Relaxed point defects in Sc2GeO5 (C2/c)

Each is one defect in a periodic cell, named by the atoms that it adds and removes. Nearby atoms may have rearranged, and its site needn't be the most stable one. Unless it was free, the lattice is the bulk crystal's, which may come from another functional.

Ga in place of one Ge atom (GaGe11O60Sc24, charge +1), loosely relaxed in HSE06:
96
Lattice="0 10.491 0 -0.6483 0 10.6351 10.9181 0 0.0017" pbc="T T T"
Ge 7.219 1.17 0.435
O 5.729 2.074 0.508
Ge 1.816 6.351 0.493
Sc 9.197 6.796 0.53
O 0.303 7.25 0.479
Sc 3.702 1.544 0.672
Sc 5.326 6.715 0.734
Sc 10.676 1.479 0.793
O 1.722 2.066 0.836
O 7.285 7.418 0.832
O 8.669 1.886 1.117
O 3.292 7.11 1.061
O 1.607 4.763 1.235
O 5.51 4.751 1.223
O 8.935 4.79 1.194
O 3.423 9.986 1.199
O 6.931 10.077 1.156
O 10.398 9.716 1.291
O 9.425 8.722 1.866
O 3.802 2.812 2.35
Sc 1.757 3.278 2.631
O 5.312 7.759 2.645
Sc 7.115 8.68 2.557
O 10.733 2.451 2.68
Sc 8.815 3.312 2.725
Ge 5.284 3.732 2.659
Sc 3.392 8.539 2.712
O 1.471 7.899 2.949
O 6.774 2.833 2.987
Ga -0.081 8.74 3.092
O 1.692 4.722 4.146
O 5.088 4.749 4.104
O 9.033 4.774 4.107
O 7.443 7.156 4.051
O 3.529 10.013 4.124
O 7.133 10.048 4.11
O 1.882 1.883 4.263
O 10.618 10.033 4.287
O 8.818 2.151 4.549
O 10.304 7.363 4.533
Sc -0.166 1.488 4.634
Sc 5.371 6.718 4.564
O 3.454 7.344 4.558
Sc 6.863 1.592 4.673
Sc 1.538 6.748 4.667
O 4.822 2.044 4.836
Ge 8.836 6.385 4.78
Ge 3.337 1.111 4.869
Ge 1.47 4.1 5.81
O 5.5 8.45 5.795
Ge 6.973 9.395 5.773
O -0.026 3.202 5.871
Sc 8.87 3.695 5.992
Sc 3.439 8.922 5.985
O 6.906 3.145 6.136
Sc 4.963 3.779 6.071
O 1.469 8.33 6.106
Sc 10.485 9.073 6.131
O 8.676 5.784 6.447
O 8.429 8.595 6.355
O 3.159 0.471 6.534
O 6.777 0.477 6.53
O 2.925 3.384 6.467
O 1.255 5.706 6.518
O 5.266 5.754 6.53
O -0.28 0.506 6.66
O 3.508 7.647 7.65
O 8.944 2.452 7.72
Sc 6.889 1.957 7.926
Sc 1.472 7.147 7.935
Sc 3.036 1.927 8.048
O 4.961 2.766 7.991
Ge 4.999 6.756 7.969
Sc 8.489 7.183 7.973
O -0.474 7.972 7.976
Ge 10.408 1.522 8.086
O 6.464 7.697 8.275
O 0.983 2.421 8.355
O 6.815 0.499 9.428
O 8.635 5.682 9.39
O 4.795 5.758 9.42
O 3.221 0.459 9.452
O 10.227 0.475 9.534
O 1.34 5.709 9.457
O 1.564 8.61 9.523
O 6.993 3.346 9.575
O 8.493 8.338 9.75
Sc -0.489 8.941 9.825
O 3.015 3.112 9.864
Sc 4.941 3.775 9.894
Sc 6.541 8.96 9.95
Sc 1.074 3.674 10.016
O 4.521 8.446 10.124
O 9.935 3.168 10.194
Ge 8.448 4.103 10.182
Ge 3.018 9.352 10.174

Ga in place of one Ge atom (GaGe11O60Sc24, atomic moments summing to 0.8 μB), loosely relaxed in HSE06:
96
Lattice="0 10.491 0 -0.6483 0 10.6351 10.9181 0 0.0017" pbc="T T T"
Ge 7.257 1.114 0.462
O 5.768 2.037 0.493
Ge 1.811 6.359 0.478
Sc 3.729 1.567 0.649
Sc 10.746 1.478 0.73
Sc 5.298 6.701 0.72
Sc 9.165 6.808 0.692
O 0.35 7.321 0.67
O 1.775 2.128 0.792
O 7.205 7.353 0.767
O 8.7 1.887 1.09
O 3.258 7.115 1.117
O -0.005 10.03 1.133
O 5.518 4.733 1.211
O 1.621 4.77 1.21
O 8.931 4.758 1.2
O 3.498 10.007 1.192
O 7.06 10.013 1.195
O 3.815 2.812 2.338
O 9.169 7.999 2.359
Sc 1.761 3.291 2.606
Sc 7.224 8.535 2.603
Ga 10.609 9.057 2.632
O -0.163 2.483 2.657
Sc 8.829 3.303 2.71
Ge 5.296 3.726 2.657
O 5.302 7.708 2.657
Sc 3.462 8.564 2.688
O 1.31 8.057 2.879
O 6.777 2.818 2.981
O 5.062 4.74 4.097
O 1.656 4.75 4.133
O 8.983 4.779 4.111
O 3.506 10.021 4.103
O 7.117 9.999 4.114
O 1.887 1.89 4.232
O 7.319 7.11 4.248
O 10.594 9.993 4.181
O 8.823 2.123 4.518
O 3.334 7.383 4.491
Sc -0.16 1.459 4.576
Sc 5.289 6.71 4.582
Sc 6.873 1.555 4.658
Sc 1.396 6.751 4.723
O 4.831 2.032 4.814
Ge 8.796 6.373 4.845
O 10.304 7.27 4.806
Ge 3.336 1.124 4.851
O -0.027 3.205 5.832
Ge 1.474 4.096 5.794
O 5.427 8.456 5.813
Ge 6.932 9.361 5.778
Sc 8.856 3.692 5.968
Sc 3.393 8.932 5.971
O 6.902 3.12 6.112
Sc 4.978 3.767 6.06
O 1.444 8.346 6.111
Sc 10.432 9.038 6.051
O 2.936 3.363 6.417
O 8.389 8.616 6.412
O -0.246 0.514 6.547
O 3.152 0.478 6.512
O 6.745 0.463 6.516
O 1.297 5.698 6.533
O 8.621 5.736 6.514
O 5.18 5.753 6.53
O 8.947 2.441 7.649
O 3.486 7.678 7.653
Sc 6.909 1.938 7.921
Sc 1.427 7.199 7.937
Ge -0.481 1.54 7.965
Sc 3.049 1.94 8.026
O 4.978 2.759 7.973
Ge 4.972 6.768 7.972
Sc 8.525 7.187 8.033
O -0.481 8.008 7.986
O 1.007 2.447 8.288
O 6.461 7.669 8.289
O 3.201 0.469 9.424
O 6.8 0.482 9.43
O 10.205 0.523 9.391
O 1.308 5.745 9.445
O 4.738 5.746 9.405
O 8.7 5.731 9.449
O 7.026 3.389 9.521
O 1.555 8.613 9.556
O 3.048 3.124 9.83
Sc 4.984 3.767 9.882
O 8.515 8.356 9.854
Sc -0.492 9.065 9.922
Sc 1.086 3.681 9.98
Sc 6.552 8.923 9.974
O 9.97 3.221 10.118
O 4.503 8.446 10.121
Ge 8.478 4.135 10.166
Ge 3.018 9.371 10.159

Ga in place of one Ge atom (GaGe11O60Sc24, charge -1), relaxed in HSE06:
96
Lattice="0 10.491 0 -0.6483 0 10.6351 10.9181 0 0.0017" pbc="T T T"
Ge 7.254 1.116 0.464
O 5.763 2.039 0.503
Ge 1.786 6.376 0.477
O 0.291 7.274 0.486
Sc 10.756 1.438 0.748
Sc 3.72 1.557 0.661
Sc 5.286 6.72 0.741
Sc 9.169 6.822 0.679
O 1.772 2.129 0.802
O 7.199 7.366 0.764
O 8.705 1.871 1.095
O 3.254 7.131 1.067
O 5.515 4.737 1.216
O 1.61 4.782 1.218
O 8.927 4.758 1.194
O 0.048 9.996 1.152
O 3.483 10.008 1.205
O 7.053 10.017 1.195
O 3.814 2.815 2.342
O 9.205 7.996 2.342
Sc 1.757 3.302 2.616
Sc 7.248 8.531 2.599
O 10.755 2.489 2.66
Sc 8.835 3.302 2.702
Ge 5.296 3.728 2.658
O 5.295 7.694 2.658
Sc 3.343 8.531 2.718
Ga 10.755 8.944 2.66
O 6.778 2.816 2.975
O 1.385 7.992 2.972
O 5.076 4.737 4.101
O 1.664 4.758 4.123
O 8.981 4.782 4.1
O 3.537 10.017 4.121
O 7.108 10.009 4.111
O 1.887 1.872 4.222
O 7.337 7.13 4.249
O 10.545 9.996 4.165
O 8.819 2.129 4.516
Sc -0.164 1.438 4.569
Sc 5.305 6.72 4.575
Sc 1.422 6.822 4.637
O 3.392 7.365 4.552
Sc 6.872 1.557 4.656
O 4.829 2.038 4.814
Ge 8.805 6.376 4.84
O 10.3 7.276 4.828
Ge 3.337 1.116 4.852
O -0.025 3.213 5.824
Ge 1.466 4.13 5.789
O 5.445 8.455 5.832
Ge 6.938 9.369 5.776
Sc 8.857 3.695 5.962
Sc 3.401 8.926 5.982
Sc 10.441 9.045 6.033
O 6.898 3.124 6.112
Sc 4.967 3.772 6.061
O 1.452 8.373 6.121
O 2.924 3.374 6.416
O 8.392 8.633 6.417
O 3.156 0.49 6.522
O 6.744 0.473 6.517
O 1.282 5.714 6.534
O 5.196 5.743 6.54
O 8.611 5.732 6.506
O -0.249 0.526 6.553
O 8.943 2.452 7.653
O 3.488 7.67 7.662
Sc 6.904 1.945 7.923
Sc 1.422 7.193 7.927
Ge 10.43 1.544 7.977
Sc 3.039 1.945 8.029
O 4.972 2.761 7.976
Ge 4.972 6.762 7.976
Sc 8.521 7.193 8.024
O 10.43 8.003 7.976
O 0.999 2.453 8.299
O 6.455 7.671 8.289
O 3.199 0.473 9.435
O 6.788 0.491 9.43
O 10.191 0.527 9.4
O 1.333 5.732 9.447
O 4.747 5.743 9.412
O 8.66 5.714 9.417
O 7.02 3.373 9.537
O 1.55 8.634 9.533
O 3.045 3.124 9.84
O 8.491 8.374 9.831
Sc 4.976 3.772 9.891
Sc -0.498 9.046 9.921
Sc 1.086 3.695 9.99
Sc 6.541 8.927 9.969
O 9.968 3.214 10.129
O 4.497 8.455 10.118
Ge 8.477 4.131 10.163
Ge 3.005 9.369 10.176
